Relaxed point defects in Zr4AlC3 (P63/mmc)

Each is one defect in a periodic cell, named by the atoms that it adds and removes. Nearby atoms may have rearranged, and its site needn't be the most stable one. Unless it was free, the lattice is the bulk crystal's, which may come from another functional.

Cu in place of one Zr atom (Al14C42CuZr55), relaxed in r2SCAN:
112
Lattice="-8.3513 -2.893 0 6.681 -5.7859 0 0 0 25.3003" pbc="T T T"
C -1.66 -8.672 0.03
C -3.33 -5.775 0.015
C 0.01 -5.777 0.013
C 3.348 -5.78 0.012
C -4.998 -2.89 0.014
C -1.665 -2.888 0.013
C 1.682 -2.888 0.013
Zr -1.657 -6.757 1.345
Zr 1.668 -6.745 1.328
Zr 3.359 -3.86 1.325
Zr -6.684 -3.843 1.342
Zr -3.332 -3.85 1.324
Zr 0.015 -3.842 1.328
Zr -1.644 -0.948 1.335
C 0.041 -7.682 2.769
C -5.014 -4.805 2.818
C -1.657 -4.834 2.817
C 1.677 -4.818 2.817
C 4.993 -4.793 2.76
C 0.017 -1.957 2.758
C -3.32 -1.918 2.794
Cu -1.659 -8.672 3.734
Zr 3.397 -5.764 3.949
Zr -1.641 -2.847 3.944
Zr -3.314 -5.808 3.965
Zr 0.007 -5.825 3.984
Zr -5.038 -2.884 3.963
Zr 1.644 -2.865 3.965
Al -1.723 -7 6.296
Al 1.805 -6.78 6.326
Al 3.404 -3.929 6.329
Al -6.93 -3.819 6.298
Al -3.286 -3.761 6.319
Al -0.063 -3.741 6.328
Al -1.641 -0.926 6.346
Zr -3.343 -5.796 8.682
Zr -0.008 -5.789 8.66
Zr 3.342 -5.793 8.708
Zr -5.021 -2.892 8.676
Zr -1.673 -2.884 8.709
Zr 1.666 -2.898 8.679
Zr -0.012 -0.01 8.733
C -5.011 -4.828 9.845
C 1.657 -4.825 9.847
C 0.001 -7.709 9.859
C -1.67 -4.826 9.85
C 4.999 -4.816 9.881
C -3.357 -1.937 9.875
C 0.002 -1.943 9.882
Zr 1.663 -6.755 11.328
Zr -1.672 -6.749 11.331
Zr -6.682 -3.863 11.332
Zr -3.347 -3.86 11.328
Zr -0.003 -3.862 11.327
Zr 3.338 -3.858 11.33
Zr -1.676 -0.968 11.345
C -3.344 -5.788 12.646
C -0.003 -5.788 12.647
C 3.336 -5.787 12.649
C -5.014 -2.896 12.646
C -1.674 -2.897 12.649
C 1.667 -2.895 12.646
C -0.002 -0.002 12.649
Zr -0.002 -7.717 13.959
Zr -5.013 -4.823 13.958
Zr -1.673 -4.824 13.958
Zr 1.668 -4.824 13.959
Zr 5.008 -4.823 13.961
Zr -3.344 -1.931 13.96
Zr -0.002 -1.932 13.96
C -1.672 -6.751 15.433
C 1.669 -6.751 15.433
C -6.682 -3.858 15.433
C -3.342 -3.859 15.432
C -0.001 -3.858 15.433
C 3.339 -3.859 15.433
C -1.672 -0.966 15.435
Zr -3.342 -5.786 16.599
Zr -0.001 -5.787 16.599
Zr 3.339 -5.787 16.601
Zr -5.012 -2.894 16.598
Zr -1.672 -2.895 16.6
Zr 1.669 -2.894 16.599
Zr -0.001 -0.001 16.6
Al 0.009 -7.713 18.98
Al -5.006 -4.812 18.979
Al -1.67 -4.821 18.979
Al 1.667 -4.818 18.978
Al 5.016 -4.813 18.98
Al -3.341 -1.937 18.979
Al 0.008 -1.93 18.979
Zr 3.347 -5.782 21.349
Zr -1.662 -8.674 21.353
Zr -3.334 -5.781 21.352
Zr 0.007 -5.781 21.351
Zr -5.004 -2.888 21.353
Zr -1.662 -2.889 21.351
Zr 1.679 -2.887 21.351
C -1.663 -6.744 22.53
C 1.677 -6.745 22.53
C -6.673 -3.852 22.529
C -3.332 -3.852 22.527
C 0.009 -3.852 22.53
C 3.348 -3.854 22.529
C -1.662 -0.96 22.528
Zr 0.008 -7.708 23.991
Zr -5.004 -4.815 23.996
Zr -1.661 -4.819 23.995
Zr 1.679 -4.816 23.988
Zr 5.021 -4.816 23.989
Zr -3.33 -1.921 23.994
Zr 0.01 -1.922 23.989

Cu in place of one Al atom (Al13C42CuZr56), relaxed in r2SCAN:
112
Lattice="-8.3513 -2.893 0 6.681 -5.7859 0 0 0 25.3003" pbc="T T T"
C -1.677 -8.67 0.017
C -3.347 -5.781 0.018
C -0.011 -5.778 0.017
C 3.335 -5.777 0.013
C -5.016 -2.889 0.011
C -1.677 -2.888 0.016
C 1.664 -2.887 0.017
Zr 1.66 -6.746 1.327
Zr -3.351 -3.852 1.334
Zr -0.011 -3.856 1.323
Zr -6.69 -3.844 1.321
Zr 3.339 -3.849 1.323
Zr -1.676 -0.957 1.326
Zr -1.675 -6.742 1.355
C -0.018 -7.697 2.794
C -4.993 -4.823 2.802
C -1.684 -4.833 2.849
C 1.654 -4.826 2.784
C 5.016 -4.798 2.842
C -3.351 -1.924 2.777
C -0.012 -1.91 2.783
Zr 3.339 -5.785 3.946
Zr 1.655 -2.895 3.915
Zr -3.381 -5.762 4.015
Zr 0.021 -5.773 4.004
Zr -5.037 -2.869 3.961
Zr -1.687 -2.877 3.954
Zr 0.01 -0.017 3.991
Cu -0.521 -7.452 6.326
Al 1.866 -6.78 6.326
Al -6.554 -4.057 6.326
Al 2.989 -3.995 6.326
Al -3.405 -3.571 6.326
Al 0.037 -3.59 6.326
Al -1.727 -1.034 6.326
Zr -3.381 -5.761 8.637
Zr 0.021 -5.773 8.647
Zr 3.339 -5.784 8.706
Zr -5.037 -2.869 8.691
Zr -1.687 -2.877 8.697
Zr 1.655 -2.895 8.736
Zr 0.01 -0.017 8.661
C -4.993 -4.823 9.85
C -1.684 -4.833 9.803
C 5.016 -4.798 9.81
C -0.018 -7.697 9.858
C 1.654 -4.826 9.868
C -3.351 -1.924 9.875
C -0.012 -1.91 9.869
Zr -1.675 -6.742 11.297
Zr 1.659 -6.746 11.325
Zr -3.351 -3.852 11.318
Zr -0.011 -3.856 11.329
Zr -6.69 -3.844 11.331
Zr 3.339 -3.849 11.329
Zr -1.676 -0.957 11.326
C -1.677 -8.669 12.635
C -3.347 -5.781 12.633
C -0.012 -5.778 12.635
C 3.335 -5.777 12.638
C -5.016 -2.889 12.64
C -1.677 -2.888 12.636
C 1.664 -2.887 12.635
Zr -0.008 -7.706 13.95
Zr -1.68 -4.816 13.945
Zr 5.007 -4.815 13.947
Zr -5.019 -4.815 13.951
Zr 1.663 -4.817 13.952
Zr -3.348 -1.922 13.952
Zr -0.007 -1.921 13.95
C -1.678 -6.744 15.421
C 1.663 -6.743 15.424
C -6.689 -3.852 15.424
C -3.347 -3.85 15.424
C -0.007 -3.85 15.425
C 3.333 -3.85 15.424
C -1.678 -0.958 15.424
Zr -1.677 -8.672 16.589
Zr -3.348 -5.779 16.587
Zr -0.009 -5.78 16.589
Zr 3.335 -5.779 16.591
Zr -5.018 -2.886 16.592
Zr -1.677 -2.887 16.59
Zr 1.663 -2.887 16.591
Al -0.015 -7.711 18.976
Al -5.012 -4.816 18.976
Al -1.681 -4.821 18.976
Al 1.66 -4.816 18.976
Al 5.01 -4.808 18.976
Al -3.343 -1.925 18.976
Al -0.008 -1.916 18.976
Zr -1.677 -8.672 21.363
Zr -3.347 -5.78 21.365
Zr -0.009 -5.78 21.363
Zr 3.335 -5.78 21.361
Zr -5.018 -2.886 21.36
Zr -1.677 -2.887 21.362
Zr 1.663 -2.887 21.361
C -1.678 -6.744 22.532
C 1.663 -6.743 22.528
C -6.688 -3.852 22.528
C -3.347 -3.85 22.528
C -0.007 -3.851 22.527
C 3.333 -3.85 22.528
C -1.678 -0.958 22.528
Zr -0.008 -7.706 24.002
Zr -5.019 -4.816 24.001
Zr -1.679 -4.816 24.007
Zr 1.663 -4.817 24
Zr 5.007 -4.815 24.005
Zr -3.348 -1.922 24
Zr -0.007 -1.921 24.002

Cu in place of one C atom (Al14C41CuZr56), relaxed in r2SCAN:
112
Lattice="-8.3513 -2.893 0 6.681 -5.7859 0 0 0 25.3003" pbc="T T T"
C -1.67 -8.676 0.004
C -3.338 -5.787 0.004
C -0.002 -5.787 0.004
C 3.343 -5.786 0.007
C -5.012 -2.891 0.007
C -1.671 -2.896 0.007
C 1.67 -2.893 0.011
Zr -1.67 -6.75 1.313
Zr 1.669 -6.75 1.318
Zr -6.679 -3.856 1.317
Zr -3.34 -3.858 1.318
Zr -0.002 -3.857 1.317
Zr 3.341 -3.859 1.317
Zr -1.669 -0.963 1.318
C 0.001 -7.715 2.784
C -5.011 -4.821 2.784
C -1.67 -4.821 2.784
C 1.67 -4.822 2.784
C 5.01 -4.822 2.784
C -3.341 -1.929 2.787
C 0 -1.929 2.784
Zr -3.34 -5.787 3.948
Zr -0.001 -5.786 3.948
Zr 1.67 -2.893 3.948
Zr 0 0.001 3.948
Zr 3.34 -5.785 3.951
Zr -5.011 -2.893 3.951
Zr -1.67 -2.893 3.951
Al -1.67 -6.75 6.315
Al 1.661 -6.743 6.314
Al -6.687 -3.862 6.311
Al -3.342 -3.868 6.314
Al 0.007 -3.86 6.311
Al 3.339 -3.85 6.311
Al -1.66 -0.96 6.314
Zr -3.342 -5.788 8.681
Zr -0.001 -5.784 8.681
Zr 3.342 -5.784 8.669
Zr -8.349 -2.893 8.681
Zr -5.013 -2.892 8.669
Zr -1.669 -2.895 8.669
Zr 1.67 -2.893 8.665
C 0 -7.715 9.842
C -1.67 -4.821 9.842
C 5.01 -4.822 9.842
C -3.341 -1.929 9.846
C -5.007 -4.82 9.851
C 1.67 -4.825 9.851
C -0.003 -1.927 9.851
Zr -1.67 -6.75 11.32
Zr 1.681 -6.74 11.297
Zr -6.681 -3.87 11.301
Zr -3.355 -3.853 11.297
Zr 0.011 -3.851 11.301
Zr 3.33 -3.851 11.301
Zr -1.667 -0.979 11.297
C -1.667 -8.674 12.633
C -3.338 -5.791 12.633
C -0.005 -5.786 12.633
C 3.349 -5.78 12.628
C -5.02 -2.889 12.628
C -1.669 -2.903 12.628
C 1.67 -2.893 12.628
Zr 0.063 -7.749 13.899
Zr 4.95 -4.859 13.899
Zr -1.672 -4.75 13.899
Zr -3.341 -1.929 13.95
Zr -5.005 -4.83 13.95
Zr 1.66 -4.823 13.95
Zr 0.004 -1.919 13.95
C 1.678 -6.72 15.419
C -6.688 -3.853 15.409
C -3.371 -3.865 15.419
C 0 -3.866 15.409
C 3.348 -3.853 15.409
C -1.648 -0.986 15.419
Cu -1.67 -6.75 15.694
Zr 3.393 -5.776 16.565
Zr -5.046 -2.853 16.565
Zr -1.688 -2.944 16.565
Zr 1.67 -2.893 16.563
Zr -3.564 -5.662 16.786
Zr 0.219 -5.655 16.786
Zr 0.004 -0.255 16.786
Al 0.154 -7.731 19.005
Al 4.919 -4.947 19.005
Al -5.285 -4.662 19.011
Al -1.733 -4.68 19.005
Al 1.946 -4.664 19.011
Al -0.001 -2.246 19.011
Al -3.341 -1.929 18.964
Zr -3.361 -5.792 21.318
Zr 0.005 -5.765 21.318
Zr 0.015 -0.015 21.318
Zr 3.337 -5.794 21.394
Zr -5.002 -2.892 21.394
Zr -1.676 -2.886 21.394
Zr 1.67 -2.893 21.406
C -1.67 -6.75 22.474
C 1.659 -6.743 22.532
C -6.684 -3.851 22.542
C -3.341 -3.871 22.532
C -0.004 -3.863 22.542
C 3.347 -3.858 22.542
C -1.658 -0.958 22.532
Zr -0.005 -7.71 23.985
Zr -5.007 -4.825 24.001
Zr -1.672 -4.828 23.985
Zr 1.665 -4.824 24.001
Zr 5.017 -4.82 23.985
Zr -3.341 -1.929 24.01
Zr 0.001 -1.923 24.001

Nb in place of one Zr atom (Al14C42NbZr55), relaxed in r2SCAN:
112
Lattice="-8.3513 -2.893 0 6.681 -5.7859 0 0 0 25.3003" pbc="T T T"
C -3.34 -5.786 0.015
C 0 -5.783 0.016
C 3.338 -5.787 0.016
C -5.011 -2.893 0.015
C -1.67 -2.893 0.015
C 1.673 -2.895 0.016
C 0 0 0.001
Zr 1.666 -6.753 1.337
Zr -1.67 -6.747 1.321
Zr -6.678 -3.859 1.321
Zr -3.341 -3.857 1.34
Zr 0 -3.853 1.337
Zr 3.345 -3.86 1.337
Zr -1.673 -0.966 1.321
C -0.043 -7.739 2.801
C -5.003 -4.828 2.806
C -1.669 -4.811 2.806
C 1.67 -4.822 2.805
C 5.053 -4.847 2.801
C -3.35 -1.932 2.806
C 0.001 -1.879 2.801
Nb 0 0 3.847
Zr -3.327 -5.797 3.977
Zr -0.01 -5.788 3.97
Zr 3.347 -5.793 3.97
Zr -5.027 -2.899 3.977
Zr -1.667 -2.876 3.977
Zr 1.673 -2.883 3.97
Al -1.646 -6.929 6.278
Al 1.667 -6.731 6.321
Al -3.341 -3.857 6.313
Al 0.018 -3.865 6.321
Al 3.325 -3.87 6.321
Al -6.848 -3.789 6.278
Al -1.528 -0.854 6.278
Zr -3.334 -5.795 8.675
Zr 0 -5.792 8.681
Zr 3.346 -5.783 8.681
Zr -5.022 -2.894 8.675
Zr -1.666 -2.883 8.675
Zr 1.665 -2.89 8.681
Zr 0 0 8.733
C -5.007 -4.824 9.838
C -1.67 -4.817 9.838
C 1.67 -4.822 9.846
C -3.345 -1.931 9.838
C 0.006 -7.712 9.866
C 5.005 -4.818 9.866
C 0 -1.935 9.866
Zr 1.671 -6.75 11.322
Zr -1.67 -6.746 11.332
Zr -6.678 -3.86 11.332
Zr -3.341 -3.857 11.318
Zr 0 -3.858 11.322
Zr 3.34 -3.857 11.322
Zr -1.674 -0.966 11.332
C -3.341 -5.784 12.638
C 0.001 -5.786 12.639
C 3.34 -5.785 12.639
C -5.009 -2.893 12.638
C -1.671 -2.894 12.638
C 1.67 -2.894 12.639
C 0 0 12.642
Zr 0.001 -7.715 13.954
Zr -5.01 -4.822 13.953
Zr -1.67 -4.821 13.953
Zr 1.67 -4.822 13.953
Zr 5.011 -4.821 13.954
Zr -3.341 -1.929 13.953
Zr 0 -1.929 13.954
C -1.67 -6.75 15.427
C 1.67 -6.75 15.426
C -6.681 -3.857 15.427
C -3.341 -3.857 15.426
C 0 -3.857 15.426
C 3.341 -3.857 15.426
C -1.67 -0.964 15.427
Zr -3.341 -5.786 16.594
Zr 0 -5.786 16.593
Zr 3.34 -5.786 16.593
Zr -5.011 -2.893 16.594
Zr -1.67 -2.893 16.594
Zr 1.671 -2.893 16.593
Zr 0 0 16.595
Al 0.004 -7.712 18.978
Al -5.012 -4.822 18.978
Al -1.669 -4.822 18.978
Al 1.67 -4.822 18.978
Al 5.007 -4.82 18.978
Al -3.341 -1.927 18.978
Al 0.001 -1.933 18.978
Zr -3.341 -5.785 21.363
Zr 0 -5.785 21.363
Zr 3.34 -5.786 21.363
Zr -5.01 -2.893 21.363
Zr -1.671 -2.893 21.363
Zr 1.671 -2.894 21.363
Zr 0 0 21.36
C -1.67 -6.75 22.527
C 1.669 -6.751 22.528
C -6.681 -3.857 22.527
C -3.341 -3.857 22.53
C 0 -3.856 22.528
C 3.341 -3.858 22.528
C -1.67 -0.964 22.527
Zr 0 -7.713 24.002
Zr -5.008 -4.822 24.005
Zr -1.671 -4.819 24.005
Zr 1.67 -4.822 24.008
Zr 5.009 -4.823 24.002
Zr -3.342 -1.931 24.005
Zr 0.002 -1.929 24.002

Nb in place of one Al atom (Al13C42NbZr56), relaxed in r2SCAN:
112
Lattice="-8.3513 -2.893 0 6.681 -5.7859 0 0 0 25.3003" pbc="T T T"
C -3.339 -5.784 0
C 0.003 -5.784 0
C 3.341 -5.786 0
C -8.349 -2.893 0
C -5.006 -2.892 0
C -1.669 -2.89 0
Zr -1.668 -6.749 1.304
Zr 1.674 -6.749 1.323
Zr -6.677 -3.857 1.318
Zr -3.34 -3.854 1.324
Zr 0.002 -3.855 1.318
Zr 3.341 -3.857 1.317
Zr -1.669 -0.965 1.323
C 0.009 -7.715 2.765
C -5.013 -4.816 2.781
C -1.67 -4.814 2.765
C 1.679 -4.819 2.78
C 5.008 -4.826 2.765
C -3.338 -1.928 2.804
C 0 -1.934 2.781
Zr -1.667 -8.666 3.95
Zr -3.329 -5.792 3.95
Zr -0.008 -5.789 3.949
Zr 3.349 -5.775 3.971
Zr -5.021 -2.891 3.972
Zr -1.663 -2.903 3.973
Zr 1.673 -2.892 3.959
Nb -1.664 -6.745 6.326
Al 1.578 -6.663 6.326
Al -3.363 -3.981 6.326
Al 0.004 -3.951 6.326
Al -6.762 -3.809 6.326
Al 3.426 -3.812 6.326
Al -1.55 -0.918 6.326
Zr -1.667 -8.666 8.702
Zr -3.329 -5.791 8.702
Zr -0.008 -5.789 8.702
Zr 3.349 -5.775 8.681
Zr -5.021 -2.891 8.679
Zr -1.663 -2.903 8.679
Zr 1.673 -2.892 8.693
C -3.338 -1.928 9.847
C 0.009 -7.715 9.887
C -5.013 -4.816 9.871
C -1.67 -4.814 9.887
C 1.679 -4.818 9.872
C 5.008 -4.826 9.887
C 0 -1.934 9.871
Zr -1.668 -6.749 11.348
Zr 1.674 -6.749 11.329
Zr -6.677 -3.857 11.334
Zr -3.34 -3.854 11.328
Zr 0.002 -3.854 11.334
Zr 3.342 -3.857 11.334
Zr -1.669 -0.965 11.328
C -3.339 -5.784 12.652
C 0.003 -5.784 12.651
C 3.341 -5.786 12.652
C -8.349 -2.893 12.651
C -5.006 -2.892 12.652
C -1.669 -2.89 12.652
C 1.672 -2.892 12.656
Zr 0.003 -7.712 13.965
Zr -5.009 -4.82 13.963
Zr -1.669 -4.82 13.965
Zr 1.673 -4.82 13.963
Zr 5.014 -4.822 13.965
Zr -3.338 -1.927 13.959
Zr 0.002 -1.928 13.963
C -1.668 -6.749 15.435
C 1.672 -6.749 15.434
C -6.679 -3.856 15.436
C -3.338 -3.857 15.434
C 0.002 -3.856 15.436
C 3.343 -3.856 15.436
C -1.668 -0.963 15.434
Zr -3.339 -5.785 16.603
Zr 0.002 -5.784 16.603
Zr 3.343 -5.787 16.602
Zr -8.348 -2.892 16.603
Zr -5.007 -2.891 16.602
Zr -1.67 -2.891 16.602
Zr 1.672 -2.892 16.602
Al 0.011 -7.715 18.976
Al -5.008 -4.817 18.976
Al -1.67 -4.812 18.976
Al 1.675 -4.823 18.976
Al 5.007 -4.827 18.976
Al -3.338 -1.928 18.976
Al -0.001 -1.929 18.976
Zr -3.339 -5.785 21.349
Zr 0.002 -5.784 21.349
Zr -8.348 -2.892 21.349
Zr -5.007 -2.891 21.35
Zr -1.67 -2.891 21.35
Zr 1.672 -2.892 21.35
Zr 3.343 -5.787 21.35
C -1.668 -6.749 22.517
C 1.672 -6.749 22.518
C -6.679 -3.856 22.516
C -3.338 -3.857 22.518
C 0.002 -3.856 22.516
C 3.343 -3.856 22.516
C -1.668 -0.963 22.518
Zr 0.003 -7.712 23.987
Zr -5.009 -4.82 23.989
Zr -1.669 -4.821 23.987
Zr 1.673 -4.82 23.989
Zr 5.014 -4.822 23.987
Zr -3.338 -1.927 23.993
Zr 0.002 -1.928 23.989
C 1.672 -2.892 25.296

Nb in place of one C atom (Al14C41NbZr56), relaxed in r2SCAN:
112
Lattice="-8.3513 -2.893 0 6.681 -5.7859 0 0 0 25.3003" pbc="T T T"
Zr -1.658 -6.783 1.293
Zr 1.68 -6.784 1.294
Zr -6.67 -3.888 1.287
Zr -3.329 -3.889 1.297
Zr 0.01 -3.886 1.294
Zr 3.355 -3.89 1.291
Zr -1.655 -0.993 1.292
C 0.013 -7.743 2.762
C -4.997 -4.851 2.765
C -1.658 -4.851 2.764
C 1.683 -4.852 2.765
C 5.022 -4.852 2.763
C -3.329 -1.959 2.767
C 0.012 -1.959 2.762
Zr -3.327 -5.816 3.928
Zr 0.012 -5.815 3.928
Zr 3.354 -5.815 3.928
Zr -5 -2.924 3.928
Zr -1.657 -2.921 3.929
Zr 1.683 -2.921 3.925
Zr 0.014 -0.029 3.926
Al -1.653 -6.784 6.295
Al 1.678 -6.772 6.293
Al -6.676 -3.888 6.291
Al -3.339 -3.887 6.293
Al 0.027 -3.874 6.291
Al 3.346 -3.873 6.29
Al -1.646 -0.983 6.294
Zr -1.657 -2.913 8.649
Zr 1.684 -2.911 8.647
Zr -3.329 -5.806 8.66
Zr 0.014 -5.802 8.66
Zr 3.356 -5.803 8.651
Zr -5.001 -2.91 8.651
Zr 0.016 -0.02 8.663
C 0.012 -7.734 9.821
C -4.995 -4.837 9.828
C -1.656 -4.84 9.818
C 1.684 -4.843 9.829
C 5.023 -4.839 9.82
C -3.328 -1.946 9.826
C 0.011 -1.945 9.832
Zr -1.656 -6.766 11.298
Zr 1.695 -6.76 11.279
Zr -6.668 -3.885 11.286
Zr -3.343 -3.867 11.274
Zr 0.023 -3.865 11.277
Zr 3.347 -3.871 11.282
Zr -1.653 -0.993 11.282
C -3.322 -5.81 12.61
C 0.003 -5.81 12.611
C 3.373 -5.794 12.608
C -8.335 -2.897 12.621
C -5.01 -2.904 12.607
C -1.657 -2.917 12.601
C 1.683 -2.907 12.596
Zr 0.065 -7.773 13.891
Zr -4.989 -4.853 13.922
Zr 4.981 -4.867 13.899
Zr -1.664 -4.764 13.866
Zr 1.671 -4.841 13.904
Zr -3.324 -1.943 13.913
Zr 0.017 -1.92 13.944
C -3.333 -3.883 15.34
C -0.003 -3.878 15.331
C 1.683 -6.782 15.37
C -6.687 -3.859 15.403
C 3.37 -3.881 15.363
C -1.628 -0.956 15.397
Zr 0.016 -5.802 16.536
Zr 3.363 -5.781 16.52
Zr -1.669 -2.951 16.543
Zr 1.663 -2.961 16.514
Zr -4.997 -2.92 16.53
Zr -3.377 -5.727 16.655
Zr 0.003 -0.144 16.811
Nb -1.276 -5.47 18.884
Al 1.678 -4.984 18.933
Al -5.831 -4.512 18.935
Al -0.015 -2.563 18.943
Al -2.416 -1.308 18.941
Al 0.308 -7.647 18.967
Al 4.878 -4.561 18.958
Al -3.347 -3.753 18.958
Zr 0.001 -0.046 21.213
Zr -3.308 -5.779 21.308
Zr -1.667 -2.949 21.349
Zr 0.019 -5.82 21.372
Zr 3.358 -5.792 21.366
Zr 1.67 -2.959 21.368
Zr -4.991 -2.938 21.362
C -1.669 -6.804 22.497
C 1.695 -6.791 22.518
C -6.68 -3.891 22.496
C -3.332 -3.887 22.545
C 0.011 -3.885 22.547
C 3.356 -3.886 22.523
C -1.648 -0.991 22.502
Zr -0.002 -7.756 23.956
Zr -4.999 -4.858 23.972
Zr -1.663 -4.86 23.979
Zr 1.682 -4.854 23.984
Zr 5.035 -4.854 23.95
Zr -3.324 -1.958 23.982
Zr 0.01 -1.952 23.956
C -3.33 -5.82 25.288
C 0.011 -5.823 25.286
C 3.357 -5.817 25.291
C -5 -2.923 25.288
C -1.657 -2.926 25.289
C 1.681 -2.922 25.291
C 0.012 -0.032 25.282

Ag in place of one Zr atom (AgAl14C42Zr55), relaxed in r2SCAN:
112
Lattice="-8.3513 -2.893 0 6.681 -5.7859 0 0 0 25.3003" pbc="T T T"
C -8.35 -2.892 0.022
Zr -1.673 -6.762 1.324
Zr 1.667 -6.748 1.293
Zr -3.339 -3.856 1.295
Zr 0.006 -3.852 1.293
Zr 3.344 -3.862 1.293
Zr -6.688 -3.847 1.324
Zr -1.656 -0.961 1.324
C 0.083 -7.671 2.739
C 4.935 -4.772 2.739
C -0.002 -2.019 2.74
C -1.68 -4.853 2.769
C -5.032 -4.794 2.769
C 1.672 -4.821 2.763
C -3.304 -1.921 2.769
Zr -3.349 -5.802 3.938
Zr 0.004 -5.811 3.927
Zr 3.364 -5.77 3.927
Zr -5.018 -2.875 3.938
Zr -1.649 -2.893 3.938
Zr 1.648 -2.881 3.927
Ag -8.349 -2.892 4.031
Al 1.651 -6.663 6.343
Al -3.339 -3.857 6.337
Al 0.087 -3.881 6.343
Al 3.279 -3.917 6.343
Al -1.667 -6.226 6.356
Al -6.226 -4.118 6.357
Al -2.124 -1.225 6.357
Zr -3.355 -5.773 8.71
Zr 0.004 -5.772 8.733
Zr 3.331 -5.79 8.733
Zr -8.349 -2.891 8.662
Zr -4.989 -2.882 8.709
Zr -1.669 -2.912 8.71
Zr 1.683 -2.899 8.732
C -0.013 -7.725 9.859
C -5.013 -4.813 9.904
C -1.671 -4.828 9.904
C 1.673 -4.82 9.911
C 5.032 -4.828 9.859
C -3.329 -1.926 9.904
C 0 -1.908 9.859
Zr -1.671 -6.751 11.339
Zr -6.678 -3.852 11.339
Zr -3.338 -3.856 11.348
Zr -1.664 -0.965 11.339
Zr 1.674 -6.75 11.353
Zr 0.001 -3.856 11.353
Zr 3.344 -3.854 11.353
C -3.336 -5.786 12.665
C 0.002 -5.785 12.662
C 3.345 -5.784 12.662
C -8.349 -2.891 12.659
C -5.011 -2.892 12.665
C -1.667 -2.889 12.665
C 1.672 -2.89 12.662
Zr 0.002 -7.712 13.968
Zr -5.008 -4.819 13.971
Zr -1.669 -4.82 13.971
Zr 1.673 -4.82 13.97
Zr 5.013 -4.821 13.968
Zr -3.337 -1.928 13.971
Zr 0.004 -1.927 13.968
C -1.667 -6.749 15.441
C 1.673 -6.748 15.443
C -6.679 -3.856 15.441
C -3.338 -3.856 15.442
C 0.003 -3.856 15.443
C 3.343 -3.856 15.443
C -1.668 -0.962 15.441
Zr -3.338 -5.785 16.606
Zr 0.002 -5.784 16.606
Zr 3.343 -5.785 16.606
Zr -8.349 -2.891 16.602
Zr -5.008 -2.891 16.606
Zr -1.667 -2.891 16.606
Zr 1.673 -2.891 16.606
Al -0.002 -7.715 18.974
Al -5.008 -4.819 18.975
Al -1.669 -4.82 18.975
Al 1.672 -4.82 18.973
Al 5.016 -4.824 18.974
Al -3.338 -1.929 18.975
Al 0.004 -1.923 18.974
Zr -3.339 -5.787 21.334
Zr 0.001 -5.785 21.332
Zr 3.343 -5.786 21.332
Zr -8.349 -2.892 21.339
Zr -5.01 -2.891 21.334
Zr -1.667 -2.891 21.334
Zr 1.673 -2.891 21.332
C -1.668 -6.749 22.514
C 1.67 -6.748 22.513
C -6.679 -3.856 22.514
C -3.339 -3.856 22.507
C 0.004 -3.855 22.513
C 3.342 -3.859 22.513
C -1.669 -0.964 22.513
Zr 0.001 -7.714 23.971
Zr -5.012 -4.818 23.971
Zr -1.669 -4.825 23.971
Zr 1.672 -4.821 23.961
Zr 5.013 -4.822 23.97
Zr -3.335 -1.926 23.971
Zr 0.002 -1.927 23.971
C -3.336 -5.781 25.291
C 0.001 -5.787 25.288
C 3.344 -5.785 25.288
C -5.007 -2.896 25.291
C -1.673 -2.891 25.291
C 1.671 -2.89 25.288
